Relaxed crystal structures

LiAlI4 (I-4), relaxed in r2SCAN+rVV10:
{"group": "I-4", "cell": {"a": 6.295, "c": 11.6}, "sites": [["Li", "2a", 0, 0, 0], ["Al", "2c", 0, 0.5, 0.25], ["I", "8g", 0.226, 0.2514, 0.3734]]}

CuGaI4 (I-4), relaxed in r2SCAN+rVV10:
{"group": "I-4", "cell": {"a": 6.07, "c": 11.473}, "sites": [["Cu", "2a", 0, 0, 0], ["Ga", "2c", 0, 0.5, 0.25], ["I", "8g", 0.2439, 0.2492, 0.3772]]}

LiAlI4 (Pc), relaxed in r2SCAN+rVV10:
{"group": "Pn", "cell": {"a": 8.829, "b": 7.362, "c": 7.059, "beta": 90.4}, "sites": [["Li", "2a", 0.25, 0.3232, 0.497], ["Al", "2a", 0.0011, 0.8291, 0.4999], ["I", "2a", -0.0096, 0.1536, 0.3736], ["I", "2a", 0.0136, 0.8252, 0.8614], ["I", "2a", 0.2397, 0.6796, 0.3694], ["I", "2a", 0.7622, 0.6629, 0.3902]]}

LiBI4 (I-4), relaxed in r2SCAN+rVV10:
{"group": "I-4", "cell": {"a": 6.371, "c": 10.279}, "sites": [["Li", "2a", 0, 0, 0], ["B", "2c", 0, 0.5, 0.25], ["I", "8g", 0.1898, 0.2766, 0.3727]]}

LiAlI4 (I-4), relaxed in LDA:
{"group": "I-4", "cell": {"a": 6.121, "c": 11.301}, "sites": [["Li", "2a", 0, 0, 0], ["Al", "2c", 0, 0.5, 0.25], ["I", "8g", 0.2274, 0.2427, 0.3756]]}

LiInI4 (I-4), relaxed in LDA:
{"group": "I-4", "cell": {"a": 6.093, "c": 11.784}, "sites": [["Li", "2a", 0, 0, 0], ["In", "2c", 0, 0.5, 0.25], ["I", "8g", 0.2451, 0.2259, 0.3805]]}

NaAlI4 (Pmn21), relaxed in r2SCAN+rVV10:
{"group": "Pmn2_1", "cell": {"a": 8.938, "b": 7.372, "c": 7.277}, "sites": [["Na", "2a", 0, 0.4541, 0.115], ["Al", "2a", 0, 0.8394, 0.5247], ["I", "2a", 0, 0.1718, 0.4374], ["I", "2a", 0, 0.8182, 0.8714], ["I", "4b", 0.2264, 0.6829, 0.3754]]}

NaInI4 (Pmn21), relaxed in r2SCAN+rVV10:
{"group": "Pmn2_1", "cell": {"a": 8.902, "b": 7.58, "c": 7.432}, "sites": [["Na", "2a", 0, 0.4701, 0.115], ["In", "2a", 0, 0.8449, 0.5308], ["I", "2a", 0, 0.1882, 0.4253], ["I", "2a", 0, 0.832, 0.895], ["I", "4b", 0.2393, 0.6762, 0.3684]]}

MgBeI4 (I-4), relaxed in LDA:
{"group": "I-4", "cell": {"a": 6.067, "c": 11.058}, "sites": [["Mg", "2a", 0, 0, 0], ["Be", "2c", 0, 0.5, 0.25], ["I", "8g", 0.2157, 0.2515, 0.3686]]}

LiAlI4 (P-42c), relaxed in LDA:
{"group": "P-42c", "cell": {"a": 6.143, "c": 11.295}, "sites": [["Li", "2e", 0, 0, 0], ["Al", "2b", 0.5, 0, 0.25], ["I", "8n", 0.2703, 0.2541, 0.1245]]}

LiAlI4 (Pmn21), relaxed in r2SCAN+rVV10:
{"group": "Pmn2_1", "cell": {"a": 8.425, "b": 7.346, "c": 6.995}, "sites": [["Li", "2a", 0, 0.4926, 0.115], ["Al", "2a", 0, 0.8336, 0.5212], ["I", "2a", 0, 0.1572, 0.4009], ["I", "2a", 0, 0.8301, 0.8822], ["I", "4b", 0.2387, 0.6631, 0.3755]]}
